Relaxed surfaces of Zr2PbO6 (Pbca)

Miller indices refer to the conventional cell with roughly a = 31.1 Å, b = 5.2 Å, c = 5.4 Å. A slab's termination, or an adsorbate's site, needn't be the most stable one. Unless it was free, the lattice is the bulk crystal's, which may come from another functional.

A (100) slab (48 O, 8 Pb and 16 Zr atoms), relaxed in r2SCAN:
72
Lattice="5.2604 0 0 0 5.3825 0 0 0 45.4052" pbc="T T F"
O 1.901 0.987 6.22
O 0.724 3.676 6.224
Pb 2.536 2.681 7.098
Pb 0.094 5.374 7.098
O 4.45 1.622 8.037
O 3.436 4.314 8.036
O 1.748 2.563 9.07
O 0.879 5.256 9.069
Zr 0.193 1.693 9.988
Zr 2.431 4.383 9.988
O 3.885 0.297 10.846
O 4.001 2.989 10.847
O 1.329 0.521 11.407
O 1.295 3.213 11.406
Zr 2.837 1.78 12.252
Zr 5.048 4.472 12.252
O 4.36 0.868 13.295
O 3.524 3.558 13.295
O 1.733 1.816 13.996
O 0.89 4.506 13.996
Zr 0.211 0.903 15.041
Zr 2.413 3.594 15.04
O 3.971 2.178 15.905
O 3.913 4.87 15.903
O 1.262 2.373 16.43
O 1.361 5.065 16.432
Zr 2.83 0.97 17.3
Zr 5.053 3.66 17.299
O 4.375 0.09 18.273
O 3.505 2.783 18.273
O 1.795 1.022 19.136
O 0.827 3.712 19.135
Pb 0.124 0.136 20.161
Pb 2.497 2.828 20.162
O 4.256 1.742 21.044
O 3.626 4.433 21.046
O 1.626 1.741 21.857
O 0.997 4.432 21.855
Pb 2.753 0.136 22.741
Pb 5.127 2.828 22.739
O 4.423 1.023 23.765
O 3.457 3.713 23.767
O 1.744 0.089 24.628
O 0.875 2.782 24.628
Zr 0.198 0.97 25.601
Zr 2.422 3.66 25.603
O 3.891 2.373 26.471
O 3.99 5.065 26.47
O 1.339 2.178 26.997
O 1.282 4.869 26.998
Zr 2.84 0.902 27.861
Zr 5.041 3.594 27.861
O 4.362 1.814 28.905
O 3.519 4.505 28.905
O 1.729 0.866 29.607
O 0.893 3.557 29.606
Zr 0.205 1.779 30.649
Zr 2.416 4.47 30.65
O 3.958 0.519 31.494
O 3.924 3.21 31.495
O 1.253 0.296 32.056
O 1.369 2.988 32.055
Zr 2.822 1.691 32.913
Zr 5.06 4.381 32.914
O 4.378 2.56 33.832
O 3.507 5.253 33.832
O 1.818 1.622 34.865
O 0.802 4.314 34.867
Pb 5.159 2.682 35.805
Pb 2.717 5.373 35.803
O 4.526 0.987 36.68
O 3.351 3.677 36.679

A (100) slab with H added as an adsorbate (1 H, 48 O, 8 Pb and 16 Zr atoms), relaxed in r2SCAN with the first 22 atoms held:
73
Lattice="5.2604 0 0 0 5.3825 0 0 0 45.4052" pbc="T T F"
O 1.901 0.987 6.22
O 0.724 3.676 6.224
Pb 2.536 2.681 7.098
Pb 0.094 5.374 7.098
O 4.45 1.622 8.037
O 3.436 4.314 8.036
O 1.748 2.563 9.07
O 0.879 5.256 9.069
Zr 0.193 1.693 9.988
Zr 2.431 4.383 9.988
O 3.885 0.297 10.846
O 4.001 2.989 10.847
O 1.329 0.521 11.407
O 1.295 3.213 11.406
Zr 2.837 1.78 12.252
Zr 5.048 4.472 12.252
O 4.36 0.868 13.295
O 3.524 3.558 13.295
O 1.733 1.816 13.996
O 0.89 4.506 13.996
Zr 0.211 0.903 15.041
Zr 2.413 3.594 15.04
O 3.972 2.182 15.904
O 3.912 4.873 15.903
O 1.261 2.374 16.429
O 1.362 5.066 16.431
Zr 2.832 0.972 17.298
Zr 5.051 3.662 17.297
O 4.374 0.091 18.277
O 3.508 2.784 18.276
O 1.791 1.019 19.127
O 0.83 3.709 19.127
Pb 0.132 0.127 20.163
Pb 2.49 2.818 20.163
O 4.232 1.707 21.051
O 3.649 4.398 21.053
O 1.599 1.692 21.836
O 1.021 4.384 21.836
Pb 2.757 0.11 22.734
Pb 5.123 2.802 22.732
O 4.432 0.983 23.758
O 3.449 3.673 23.758
O 1.751 0.066 24.623
O 0.869 2.759 24.622
Zr 0.201 0.941 25.594
Zr 2.421 3.63 25.595
O 3.892 2.34 26.459
O 3.991 5.031 26.461
O 1.344 2.151 26.986
O 1.281 4.843 26.989
Zr 2.845 0.871 27.848
Zr 5.038 3.566 27.852
O 4.375 1.779 28.886
O 3.513 4.469 28.898
O 1.745 0.848 29.6
O 0.892 3.54 29.593
Zr 0.217 1.757 30.629
Zr 2.406 4.453 30.65
O 3.975 0.484 31.459
O 3.911 3.152 31.498
O 1.246 0.299 32.046
O 1.354 2.986 32.045
Zr 2.867 1.696 32.819
Zr 5.053 4.359 32.963
O 3.423 5.249 33.777
O 4.277 2.59 33.938
O 1.752 1.733 34.811
O 0.708 4.423 34.811
H 2.208 2.422 35.393
Pb 2.52 5.229 35.699
Pb 4.931 2.646 36.048
O 2.863 3.354 36.528
O 4.139 0.742 36.677

A (100) slab with H added as an adsorbate (1 H, 48 O, 8 Pb and 16 Zr atoms), relaxed in r2SCAN with the first 22 atoms held:
73
Lattice="5.2604 0 0 0 5.3825 0 0 0 45.4052" pbc="T T F"
O 1.901 0.987 6.22
O 0.724 3.676 6.224
Pb 2.536 2.681 7.098
Pb 0.094 5.374 7.098
O 4.45 1.622 8.037
O 3.436 4.314 8.036
O 1.748 2.563 9.07
O 0.879 5.256 9.069
Zr 0.193 1.693 9.988
Zr 2.431 4.383 9.988
O 3.885 0.297 10.846
O 4.001 2.989 10.847
O 1.329 0.521 11.407
O 1.295 3.213 11.406
Zr 2.837 1.78 12.252
Zr 5.048 4.472 12.252
O 4.36 0.868 13.295
O 3.524 3.558 13.295
O 1.733 1.816 13.996
O 0.89 4.506 13.996
Zr 0.211 0.903 15.041
Zr 2.413 3.594 15.04
O 3.971 2.181 15.904
O 3.913 4.872 15.903
O 1.261 2.373 16.43
O 1.361 5.065 16.432
Zr 2.829 0.973 17.299
Zr 5.054 3.663 17.298
O 4.381 0.099 18.269
O 3.499 2.792 18.268
O 1.8 1.021 19.137
O 0.82 3.712 19.137
Pb 0.123 0.144 20.16
Pb 2.496 2.835 20.16
O 4.248 1.745 21.046
O 3.631 4.436 21.048
O 1.618 1.75 21.853
O 1 4.442 21.853
Pb 2.755 0.149 22.737
Pb 5.121 2.841 22.735
O 4.427 1.033 23.763
O 3.45 3.723 23.764
O 1.748 0.113 24.628
O 0.867 2.806 24.626
Zr 0.2 0.991 25.6
Zr 2.417 3.68 25.601
O 3.889 2.392 26.469
O 3.989 5.082 26.468
O 1.34 2.201 26.994
O 1.278 4.889 26.997
Zr 2.842 0.923 27.857
Zr 5.036 3.614 27.862
O 4.369 1.828 28.9
O 3.511 4.522 28.905
O 1.731 0.896 29.598
O 0.879 3.588 29.619
Zr 0.208 1.799 30.651
Zr 2.403 4.505 30.653
O 3.958 0.537 31.498
O 3.898 3.208 31.498
O 1.237 0.338 32.031
O 1.351 3.028 32.075
Zr 2.831 1.744 32.943
Zr 5.032 4.411 32.867
O 3.425 5.248 33.787
O 4.367 2.608 33.907
O 0.675 4.537 34.785
O 1.795 1.673 34.861
Pb 2.54 5.273 35.692
H 5.072 0.215 35.79
Pb 5.19 2.78 35.938
O 4.537 0.734 36.45
O 3.141 3.586 36.666

A (100) slab with H added as an adsorbate (1 H, 48 O, 8 Pb and 16 Zr atoms, net moment 1 μB), relaxed in r2SCAN with the first 22 atoms held:
73
Lattice="5.2604 0 0 0 5.3825 0 0 0 45.4052" pbc="T T F"
O 1.901 0.987 6.22
O 0.724 3.676 6.224
Pb 2.536 2.681 7.098
Pb 0.094 5.374 7.098
O 4.45 1.622 8.037
O 3.436 4.314 8.036
O 1.748 2.563 9.07
O 0.879 5.256 9.069
Zr 0.193 1.693 9.988
Zr 2.431 4.383 9.988
O 3.885 0.297 10.846
O 4.001 2.989 10.847
O 1.329 0.521 11.407
O 1.295 3.213 11.406
Zr 2.837 1.78 12.252
Zr 5.048 4.472 12.252
O 4.36 0.868 13.295
O 3.524 3.558 13.295
O 1.733 1.816 13.996
O 0.89 4.506 13.996
Zr 0.211 0.903 15.041
Zr 2.413 3.594 15.04
O 3.971 2.18 15.905
O 3.913 4.87 15.903
O 1.262 2.374 16.43
O 1.362 5.066 16.432
Zr 2.83 0.973 17.3
Zr 5.054 3.663 17.298
O 4.381 0.099 18.27
O 3.501 2.792 18.27
O 1.799 1.024 19.137
O 0.824 3.715 19.135
Pb 0.124 0.143 20.16
Pb 2.498 2.835 20.161
O 4.253 1.747 21.046
O 3.632 4.438 21.048
O 1.625 1.757 21.857
O 1.001 4.447 21.854
Pb 2.758 0.151 22.738
Pb 5.127 2.843 22.737
O 4.429 1.037 23.765
O 3.456 3.728 23.766
O 1.751 0.114 24.628
O 0.872 2.808 24.629
Zr 0.203 0.991 25.601
Zr 2.423 3.681 25.602
O 3.893 2.392 26.469
O 3.994 5.084 26.469
O 1.343 2.2 26.995
O 1.285 4.892 26.996
Zr 2.846 0.925 27.859
Zr 5.042 3.616 27.858
O 4.368 1.837 28.906
O 3.52 4.526 28.906
O 1.735 0.894 29.605
O 0.891 3.59 29.601
Zr 0.218 1.811 30.651
Zr 2.415 4.502 30.65
O 3.976 0.531 31.498
O 3.92 3.223 31.507
O 1.379 3.036 32.032
O 1.267 0.349 32.058
Zr 2.842 1.742 32.904
Zr 5.055 4.43 32.904
O 4.451 2.568 33.829
O 3.506 5.299 33.866
O 0.824 4.378 34.731
O 1.967 1.817 34.843
Pb 2.403 5.325 35.742
Pb 5.236 2.643 35.829
O 3.791 4.242 36.812
O 0.8 0.727 37.137
H 0.048 0.091 37.158

A (100) slab (48 O, 8 Pb and 16 Zr atoms), relaxed in r2SCAN with the first 22 atoms held:
72
Lattice="5.2604 0 0 0 5.3825 0 0 0 45.4052" pbc="T T F"
O 1.901 0.987 6.22
O 0.724 3.676 6.224
Pb 2.536 2.681 7.098
Pb 0.094 5.374 7.098
O 4.45 1.622 8.037
O 3.436 4.314 8.036
O 1.748 2.563 9.07
O 0.879 5.256 9.069
Zr 0.193 1.693 9.988
Zr 2.431 4.383 9.988
O 3.885 0.297 10.846
O 4.001 2.989 10.847
O 1.329 0.521 11.407
O 1.295 3.213 11.406
Zr 2.837 1.78 12.252
Zr 5.048 4.472 12.252
O 4.36 0.868 13.295
O 3.524 3.558 13.295
O 1.733 1.816 13.996
O 0.89 4.506 13.996
Zr 0.211 0.903 15.041
Zr 2.413 3.594 15.04
O 3.971 2.18 15.905
O 3.913 4.871 15.903
O 1.262 2.373 16.43
O 1.361 5.065 16.431
Zr 2.83 0.972 17.3
Zr 5.053 3.661 17.298
O 4.378 0.093 18.273
O 3.504 2.786 18.273
O 1.797 1.02 19.135
O 0.826 3.71 19.133
Pb 0.126 0.137 20.161
Pb 2.495 2.829 20.162
O 4.245 1.733 21.049
O 3.639 4.424 21.05
O 1.009 4.425 21.847
O 1.615 1.735 21.85
Pb 2.758 0.138 22.736
Pb 5.126 2.83 22.736
O 4.428 1.022 23.764
O 3.457 3.713 23.765
O 1.748 0.095 24.623
O 0.874 2.788 24.625
Zr 0.203 0.974 25.599
Zr 2.422 3.664 25.6
O 3.892 2.374 26.468
O 3.992 5.068 26.468
O 1.343 2.183 26.994
O 1.283 4.875 26.993
Zr 2.846 0.908 27.858
Zr 5.039 3.599 27.856
O 4.363 1.822 28.909
O 3.519 4.509 28.905
O 1.735 0.878 29.605
O 0.893 3.57 29.592
Zr 2.409 4.483 30.649
Zr 0.222 1.798 30.65
O 3.983 0.503 31.494
O 3.924 3.211 31.518
O 1.375 3.027 32.025
O 1.266 0.328 32.054
Zr 2.845 1.726 32.885
Zr 5.033 4.43 32.91
O 4.456 2.566 33.848
O 3.504 5.296 33.887
O 1.912 1.791 34.705
O 0.771 4.385 34.811
Pb 2.365 0.023 35.785
Pb 0.006 2.667 35.8
O 3.474 3.864 36.643
O 0.632 1.105 36.974
